Relaxed structures from a DFT study of Cu on Al's site at the 1/2⟨110⟩ 60° dislocation in Al (Fm-3m)

They can include metastable forms and reference structures, such as a clean host or a free molecule. Learned potentials proposed many of the starting structures, and made any amorphous part.

The defect in the dipole's cell (Al629Cu), relaxed in PBEsol with the first 423 atoms held:
630
Lattice="43.3893 0 -0.7098 1.2841 27.7781 0.7352 0 0 8.5178" pbc="T T T"
Al 25.912 0.876 -0.267
Al 20.826 1.059 -0.305
Al 42.283 10.453 -0.291
Al 39.009 12.646 -0.262
Al 30.989 0.85 -0.162
Al 27.617 3.15 -0.191
Al 22.583 3.271 -0.233
Al 24.313 5.518 -0.17
Al 40.767 8.048 -0.192
Al 37.442 10.248 -0.186
Al 36.067 0.99 -0.058
Al 32.639 3.179 -0.118
Al 37.671 3.33 -0.068
Al 29.294 5.449 -0.14
Al 34.268 5.519 -0.109
Al 39.254 5.678 -0.104
Al 35.867 7.873 -0.133
Al 41.154 1.187 -0.003
Al 42.734 3.523 -0.03
Al 2.209 8.272 0.344
Al 3.698 10.674 0.251
Al 0.896 5.864 0.652
Al 35.736 26.431 0.666
Al 2.873 1.386 0.794
Al 4.491 3.717 0.83
Al 39.265 24.295 0.781
Al 44.328 24.488 0.819
Al 40.845 26.63 0.753
Al 41.233 19.77 0.943
Al 42.745 22.14 0.854
Al 8.019 1.49 0.991
Al 42.991 15.171 1.014
Al 39.718 17.365 1.043
Al 23.372 0.953 1.127
Al 18.273 1.177 1.109
Al 13.153 1.408 1.09
Al 9.747 3.768 1.118
Al 6.125 5.994 1.135
Al 41.42 12.756 1.096
Al 28.449 0.841 1.194
Al 25.104 3.194 1.203
Al 20.053 3.373 1.179
Al 14.944 3.61 1.175
Al 21.814 5.596 1.242
Al 43.195 8.152 1.166
Al 39.868 10.345 1.187
Al 33.527 0.907 1.316
Al 30.129 3.143 1.265
Al 35.153 3.246 1.332
Al 26.805 5.466 1.262
Al 31.78 5.468 1.298
Al 36.758 5.592 1.316
Al 16.768 5.804 1.251
Al 41.759 5.77 1.322
Al 11.492 6.012 1.274
Al 18.676 8.045 1.302
Al 38.322 7.954 1.264
Al 13.914 8.303 1.338
Al 38.609 1.086 1.392
Al 40.196 3.424 1.367
Al 9.278 8.399 1.398
Al 15.6 10.571 1.396
Al 10.841 10.766 1.463
Al 12.485 13.056 1.479
Al 14.131 15.335 1.505
Al 9.285 15.421 1.545
Al 15.8 17.611 1.541
Al 2.543 26.828 1.519
Al 4.59 8.361 1.597
Al 6.091 10.733 1.584
Al 7.673 13.087 1.55
Al 4.438 15.35 1.617
Al 1.169 17.57 1.647
Al 6.042 17.709 1.586
Al 10.927 17.733 1.557
Al 2.744 19.945 1.594
Al 12.593 20.028 1.586
Al 7.667 20.05 1.58
Al 4.342 22.299 1.57
Al 14.298 22.302 1.631
Al 9.317 22.37 1.6
Al 5.97 24.639 1.578
Al 7.621 26.969 1.622
Al 2.851 12.971 1.67
Al 16.026 24.549 1.694
Al 10.992 24.67 1.651
Al 12.698 26.944 1.728
Al 1.298 10.569 1.763
Al 17.784 26.762 1.766
Al 1.9 3.621 2.147
Al 38.295 26.529 2.14
Al 0.314 1.288 2.159
Al 3.465 5.945 2.217
Al 36.709 24.197 2.152
Al 41.802 24.394 2.223
Al 43.389 26.731 2.198
Al 5.437 1.463 2.298
Al 43.678 19.864 2.326
Al 40.24 22.048 2.268
Al 7.12 3.751 2.441
Al 43.83 12.869 2.449
Al 42.132 17.473 2.403
Al 20.826 1.059 2.534
Al 15.714 1.298 2.523
Al 10.59 1.477 2.476
Al 42.283 10.453 2.548
Al 40.58 15.061 2.495
Al 25.912 0.876 2.572
Al 27.617 3.15 2.649
Al 22.583 3.271 2.606
Al 17.508 3.488 2.596
Al 12.357 3.721 2.583
Al 40.767 8.048 2.648
Al 39.009 12.646 2.577
Al 30.989 0.85 2.677
Al 32.639 3.179 2.722
Al 29.294 5.449 2.7
Al 24.312 5.518 2.669
Al 34.268 5.519 2.73
Al 19.304 5.694 2.663
Al 39.254 5.678 2.736
Al 14.176 5.92 2.684
Al 8.78 6.023 2.666
Al 35.867 7.873 2.706
Al 16.274 8.166 2.736
Al 37.442 10.248 2.653
Al 36.067 0.99 2.781
Al 41.154 1.187 2.837
Al 37.671 3.33 2.771
Al 42.734 3.523 2.809
Al 11.592 8.408 2.785
Al 17.988 10.436 2.791
Al 13.221 10.698 2.846
Al 6.946 8.365 2.88
Al 8.466 10.761 2.934
Al 14.886 12.964 2.875
Al 10.078 13.096 2.929
Al 16.541 15.235 2.907
Al 11.711 15.399 2.942
Al 5.264 13.044 3.023
Al 6.861 15.402 2.995
Al 3.602 17.651 3.031
Al 8.484 17.739 2.988
Al 13.367 17.689 2.969
Al 5.204 20.01 3.003
Al 15.051 19.967 3.008
Al 10.131 20.057 3.002
Al 1.852 22.226 2.984
Al 6.83 22.35 3.002
Al 11.806 22.353 3.037
Al 3.457 24.572 2.968
Al 8.481 24.676 3.034
Al 5.082 26.911 2.983
Al 3.698 10.674 3.091
Al 2.017 15.271 3.087
Al 16.796 22.224 3.058
Al 18.557 24.448 3.121
Al 13.506 24.626 3.097
Al 10.161 26.978 3.105
Al 2.209 8.272 3.184
Al 20.337 26.644 3.191
Al 15.237 26.868 3.173
Al 0.896 5.864 3.491
Al 35.736 26.431 3.505
Al 2.873 1.386 3.633
Al 39.265 24.295 3.62
Al 40.845 26.63 3.592
Al 4.491 3.717 3.669
Al 42.745 22.14 3.694
Al 44.328 24.488 3.658
Al 8.019 1.49 3.83
Al 41.233 19.77 3.782
Al 18.273 1.177 3.948
Al 13.153 1.408 3.929
Al 41.42 12.756 3.935
Al 42.991 15.171 3.853
Al 39.718 17.365 3.882
Al 28.449 0.841 4.033
Al 23.372 0.953 3.966
Al 25.104 3.194 4.042
Al 20.053 3.373 4.018
Al 14.944 3.61 4.014
Al 9.747 3.768 3.958
Al 6.125 5.994 3.974
Al 43.195 8.152 4.005
Al 39.868 10.345 4.027
Al 30.129 3.143 4.105
Al 26.805 5.466 4.102
Al 31.78 5.468 4.137
Al 21.814 5.596 4.082
Al 16.768 5.804 4.09
Al 11.492 6.012 4.114
Al 18.676 8.045 4.142
Al 38.322 7.954 4.104
Al 33.527 0.907 4.155
Al 38.609 1.086 4.231
Al 35.153 3.246 4.171
Al 40.196 3.424 4.206
Al 36.758 5.592 4.155
Al 41.759 5.77 4.161
Al 13.914 8.303 4.177
Al 9.278 8.399 4.238
Al 15.6 10.571 4.235
Al 10.841 10.766 4.302
Al 12.485 13.056 4.318
Al 14.131 15.335 4.344
Al 4.59 8.361 4.436
Al 6.091 10.733 4.423
Al 7.673 13.087 4.389
Al 9.285 15.421 4.384
Al 15.8 17.611 4.38
Al 6.042 17.709 4.425
Al 10.927 17.733 4.397
Al 2.744 19.945 4.433
Al 12.593 20.028 4.425
Al 7.667 20.05 4.419
Al 4.342 22.299 4.409
Al 9.317 22.37 4.44
Al 5.97 24.639 4.417
Al 2.543 26.828 4.358
Al 2.851 12.971 4.509
Al 4.438 15.35 4.456
Al 1.169 17.57 4.487
Al 14.298 22.302 4.47
Al 16.026 24.549 4.533
Al 10.992 24.67 4.49
Al 7.621 26.969 4.461
Al 1.298 10.569 4.602
Al 17.784 26.762 4.605
Al 12.698 26.944 4.567
Al 0.314 1.288 4.998
Al 1.9 3.621 4.986
Al 36.709 24.197 4.991
Al 38.295 26.529 4.98
Al 43.389 26.731 5.037
Al 5.437 1.463 5.137
Al 3.465 5.945 5.056
Al 40.24 22.048 5.107
Al 41.802 24.394 5.062
Al 42.132 17.473 5.243
Al 43.678 19.864 5.165
Al 10.59 1.477 5.316
Al 7.12 3.751 5.281
Al 43.83 12.869 5.289
Al 40.58 15.061 5.334
Al 25.912 0.876 5.411
Al 20.826 1.059 5.374
Al 15.714 1.298 5.362
Al 22.583 3.271 5.445
Al 17.508 3.488 5.436
Al 12.357 3.721 5.422
Al 42.283 10.453 5.387
Al 39.009 12.646 5.417
Al 30.989 0.85 5.516
Al 27.617 3.15 5.488
Al 29.294 5.449 5.539
Al 24.312 5.518 5.508
Al 19.304 5.694 5.502
Al 14.176 5.92 5.523
Al 8.78 6.023 5.506
Al 35.867 7.873 5.545
Al 40.767 8.048 5.487
Al 37.442 10.248 5.493
Al 36.067 0.99 5.62
Al 32.639 3.179 5.561
Al 37.671 3.33 5.61
Al 42.734 3.523 5.648
Al 34.268 5.519 5.57
Al 39.254 5.678 5.575
Al 16.274 8.166 5.576
Al 11.592 8.408 5.624
Al 17.988 10.436 5.63
Al 41.154 1.187 5.676
Al 6.946 8.365 5.72
Al 13.221 10.698 5.685
Al 14.886 12.964 5.714
Al 16.541 15.235 5.746
Al 8.466 10.761 5.773
Al 10.078 13.096 5.768
Al 6.861 15.402 5.835
Al 11.711 15.399 5.781
Al 8.484 17.739 5.827
Al 13.367 17.689 5.809
Al 5.204 20.01 5.842
Al 15.051 19.967 5.847
Al 10.131 20.057 5.841
Al 1.852 22.226 5.823
Al 6.83 22.35 5.841
Al 3.457 24.572 5.807
Al 5.082 26.911 5.823
Al 3.698 10.674 5.93
Al 5.264 13.044 5.863
Al 2.017 15.271 5.926
Al 3.602 17.651 5.871
Al 16.796 22.224 5.897
Al 11.806 22.353 5.877
Al 13.506 24.626 5.936
Al 8.481 24.676 5.873
Al 10.161 26.978 5.945
Al 2.209 8.272 6.023
Al 18.557 24.448 5.96
Al 20.337 26.644 6.031
Al 15.237 26.868 6.012
Al 0.896 5.864 6.33
Al 35.736 26.431 6.344
Al 40.845 26.63 6.432
Al 2.873 1.386 6.472
Al 4.491 3.717 6.508
Al 42.745 22.14 6.533
Al 39.265 24.295 6.459
Al 44.328 24.488 6.497
Al 41.233 19.77 6.622
Al 8.019 1.49 6.669
Al 42.991 15.171 6.692
Al 39.718 17.365 6.722
Al 23.372 0.953 6.806
Al 18.273 1.177 6.787
Al 13.153 1.408 6.769
Al 9.747 3.768 6.797
Al 6.125 5.994 6.814
Al 43.195 8.152 6.845
Al 41.42 12.756 6.775
Al 28.449 0.841 6.873
Al 30.129 3.143 6.944
Al 25.104 3.194 6.882
Al 20.053 3.373 6.858
Al 14.944 3.61 6.853
Al 26.805 5.466 6.941
Al 21.814 5.596 6.921
Al 16.768 5.804 6.929
Al 38.322 7.954 6.943
Al 39.868 10.345 6.866
Al 33.527 0.907 6.995
Al 35.153 3.246 7.01
Al 40.196 3.424 7.046
Al 31.78 5.468 6.976
Al 36.758 5.592 6.995
Al 41.759 5.77 7
Al 11.493 6.012 6.953
Al 18.676 8.045 6.981
Al 13.914 8.303 7.016
Al 38.609 1.086 7.071
Al 9.278 8.399 7.077
Al 15.6 10.571 7.074
Al 10.841 10.766 7.142
Al 7.673 13.087 7.228
Al 12.485 13.056 7.157
Al 14.131 15.335 7.183
Al 9.285 15.421 7.223
Al 15.8 17.611 7.219
Al 10.927 17.733 7.236
Al 4.342 22.299 7.248
Al 2.543 26.828 7.197
Al 4.59 8.361 7.275
Al 6.091 10.733 7.262
Al 2.851 12.971 7.348
Al 4.438 15.35 7.295
Al 1.169 17.57 7.326
Al 6.042 17.709 7.265
Al 2.744 19.945 7.273
Al 12.593 20.028 7.264
Al 7.667 20.05 7.258
Al 14.298 22.302 7.31
Al 9.317 22.37 7.279
Al 5.97 24.639 7.256
Al 10.992 24.67 7.33
Al 7.621 26.969 7.301
Al 1.298 10.569 7.442
Al 16.026 24.549 7.372
Al 17.784 26.762 7.445
Al 12.698 26.944 7.406
Al 0.314 1.288 7.838
Al 1.9 3.621 7.826
Al 36.709 24.197 7.831
Al 38.295 26.529 7.819
Al 3.465 5.945 7.895
Al 40.24 22.048 7.947
Al 41.802 24.394 7.901
Al 43.389 26.731 7.876
Al 5.437 1.463 7.977
Al 43.678 19.864 8.005
Al 7.12 3.751 8.12
Al 43.83 12.869 8.128
Al 42.132 17.473 8.082
Al 15.714 1.298 8.202
Al 10.59 1.477 8.155
Al 40.58 15.061 8.174
Al 17.508 3.488 8.275
Al 12.357 3.721 8.262
Al 19.304 5.694 8.341
Al 8.78 6.023 8.345
Al 14.176 5.92 8.362
Al 16.274 8.166 8.415
Al 11.592 8.408 8.464
Al 17.988 10.436 8.47
Al 13.221 10.698 8.524
Al 6.946 8.365 8.559
Al 8.466 10.761 8.613
Al 14.886 12.964 8.553
Al 10.078 13.096 8.607
Al 16.541 15.235 8.586
Al 11.711 15.399 8.621
Al 13.367 17.689 8.648
Al 3.457 24.572 8.647
Al 5.264 13.044 8.702
Al 6.861 15.402 8.674
Al 3.602 17.651 8.71
Al 8.484 17.739 8.667
Al 5.204 20.01 8.681
Al 15.051 19.967 8.687
Al 10.131 20.057 8.68
Al 1.852 22.226 8.663
Al 16.796 22.224 8.737
Al 6.83 22.35 8.681
Al 11.806 22.353 8.716
Al 8.481 24.676 8.713
Al 5.082 26.911 8.662
Al 2.017 15.271 8.766
Al 18.557 24.448 8.8
Al 13.506 24.626 8.776
Al 10.161 26.978 8.784
Al 20.337 26.644 8.87
Al 15.237 26.868 8.852
Al 34.173 12.469 -0.156
Al 26.018 7.792 -0.126
Al 30.944 7.769 -0.12
Al 21.11 7.942 -0.125
Al 27.685 10.089 -0.098
Al 32.568 10.111 -0.126
Al 22.815 10.216 -0.08
Al 29.324 12.408 -0.085
Al 30.949 14.721 -0.092
Al 24.487 12.494 -0.044
Al 26.151 14.793 -0.021
Al 29.318 19.376 0.06
Al 27.11 21.781 0.186
Al 32.481 21.818 0.34
Al 28.856 24.046 0.345
Al 23.666 24.212 0.288
Al 25.459 26.411 0.374
Al 30.588 26.325 0.473
Al 34.117 24.099 0.635
Al 37.714 21.954 0.81
Al 38.17 14.95 1.141
Al 36.397 19.548 1.114
Al 36.594 12.549 1.213
Al 34.905 17.146 1.208
Al 28.48 7.762 1.298
Al 33.407 7.809 1.297
Al 23.56 7.856 1.291
Al 25.247 10.135 1.33
Al 30.126 10.082 1.31
Al 35.008 10.168 1.269
Al 31.751 12.416 1.304
Al 28.524 14.757 1.347
Al 33.348 14.774 1.276
Al 30.093 17.048 1.336
Al 20.393 10.317 1.353
Al 26.904 12.432 1.354
Al 22.074 12.592 1.393
Al 17.281 12.839 1.433
Al 23.739 14.865 1.422
Al 25.441 17.122 1.418
Al 31.648 19.441 1.416
Al 18.942 15.114 1.468
Al 20.633 17.386 1.508
Al 27.033 19.375 1.5
Al 22.345 19.657 1.565
Al 17.505 19.88 1.587
Al 29.823 21.789 1.636
Al 24.425 21.904 1.62
Al 19.306 22.125 1.639
Al 26.256 24.093 1.719
Al 21.102 24.334 1.705
Al 28.02 26.342 1.826
Al 22.896 26.523 1.778
Al 31.486 24.061 1.867
Al 33.171 26.354 2.003
Al 35.146 21.872 2.09
Al 38.803 19.664 2.424
Al 37.308 17.25 2.537
Al 35.757 14.85 2.631
Al 26.018 7.793 2.714
Al 30.943 7.771 2.72
Al 21.11 7.941 2.714
Al 27.685 10.089 2.74
Al 32.568 10.11 2.714
Al 29.324 12.406 2.749
Al 34.172 12.47 2.682
Al 30.93 14.737 2.74
Al 32.499 17.083 2.709
Al 34.011 19.455 2.698
Al 22.813 10.212 2.759
Al 24.483 12.487 2.794
Al 19.674 12.71 2.832
Al 26.128 14.762 2.823
Al 27.772 17.047 2.801
Al 21.337 14.985 2.865
Al 23.031 17.254 2.897
Al 18.226 17.507 2.948
Al 29.327 19.418 2.902
Al 24.713 19.517 2.961
Al 19.941 19.775 3
Al 27.103 21.789 3.026
Al 21.841 22.017 3.051
Al 23.667 24.21 3.128
Al 32.488 21.823 3.18
Al 28.856 24.044 3.183
Al 25.46 26.408 3.213
Al 30.588 26.324 3.311
Al 34.119 24.101 3.473
Al 37.713 21.952 3.65
Al 38.169 14.95 3.981
Al 34.9 17.145 4.047
Al 36.395 19.546 3.953
Al 28.481 7.765 4.137
Al 33.407 7.809 4.136
Al 23.56 7.854 4.131
Al 30.125 10.086 4.15
Al 35.009 10.169 4.107
Al 31.749 12.422 4.142
Al 36.593 12.548 4.052
Al 33.34 14.777 4.115
Al 25.245 10.133 4.169
Al 20.392 10.315 4.192
Al 26.904 12.42 4.195
Al 22.073 12.589 4.232
Al 28.531 14.729 4.207
Al 30.127 17.059 4.205
Al 17.281 12.841 4.272
Al 23.728 14.86 4.264
Al 18.944 15.116 4.308
Al 25.405 17.12 4.291
Al 20.638 17.386 4.348
Al 31.659 19.448 4.255
Al 27.026 19.39 4.358
Al 22.352 19.657 4.407
Al 17.505 19.88 4.426
Al 29.826 21.794 4.478
Al 24.426 21.895 4.46
Al 19.306 22.126 4.478
Al 21.102 24.333 4.544
Al 26.256 24.085 4.562
Al 22.896 26.523 4.617
Al 31.49 24.063 4.707
Al 28.019 26.337 4.665
Al 33.171 26.355 4.842
Al 35.145 21.873 4.928
Al 38.803 19.665 5.263
Al 37.308 17.25 5.375
Al 34.172 12.47 5.521
Al 35.757 14.85 5.468
Al 34.015 19.456 5.54
Al 26.018 7.792 5.553
Al 30.943 7.771 5.558
Al 21.109 7.941 5.553
Al 27.685 10.088 5.582
Al 32.568 10.111 5.551
Al 22.813 10.212 5.599
Al 29.325 12.404 5.595
Al 24.482 12.486 5.634
Al 30.93 14.739 5.595
Al 32.503 17.084 5.561
Al 19.674 12.71 5.671
Al 26.128 14.758 5.652
Al 21.338 14.986 5.708
Al 27.768 17.044 5.701
Al 23.031 17.255 5.749
Al 29.329 19.42 5.736
Al 18.225 17.507 5.786
Al 24.717 19.517 5.819
Al 19.941 19.774 5.838
Al 27.104 21.777 5.88
Al 21.84 22.017 5.891
Al 32.487 21.821 6.021
Al 28.858 24.042 6.024
Al 23.667 24.212 5.965
Al 25.459 26.409 6.051
Al 30.589 26.323 6.151
Al 34.118 24.101 6.313
Al 37.714 21.954 6.489
Al 38.17 14.951 6.82
Al 36.399 19.547 6.794
Al 35.008 10.168 6.947
Al 36.593 12.549 6.891
Al 34.906 17.146 6.888
Al 28.48 7.762 6.976
Al 33.407 7.809 6.976
Al 23.561 7.855 6.971
Al 25.248 10.134 7.009
Al 30.125 10.081 6.99
Al 20.393 10.317 7.032
Al 26.904 12.429 7.037
Al 31.751 12.416 6.982
Al 33.348 14.774 6.955
Al 22.074 12.591 7.072
Al 17.281 12.84 7.111
Al 28.527 14.748 7.066
Al 23.739 14.863 7.106
Al 18.942 15.114 7.147
Al 30.098 17.054 7.074
Al 31.652 19.443 7.095
Al 25.436 17.113 7.155
Al 20.633 17.386 7.189
Al 27.039 19.339 7.221
Al 22.346 19.657 7.245
Al 17.504 19.88 7.265
Al 29.82 21.784 7.324
Al 24.421 21.907 7.298
Al 19.305 22.126 7.317
Al 26.257 24.092 7.4
Al 21.102 24.334 7.384
Al 31.485 24.06 7.544
Al 28.02 26.342 7.504
Al 22.896 26.523 7.456
Al 33.169 26.353 7.682
Al 35.142 21.871 7.768
Al 38.804 19.665 8.103
Al 37.31 17.25 8.215
Al 35.759 14.85 8.308
Al 32.501 17.08 8.395
Al 34.01 19.454 8.379
Al 19.673 12.711 8.51
Al 21.34 14.986 8.546
Cu 27.767 16.988 8.496
Al 23.034 17.257 8.582
Al 18.223 17.507 8.626
Al 24.705 19.535 8.645
Al 19.94 19.775 8.677
Al 21.839 22.018 8.729
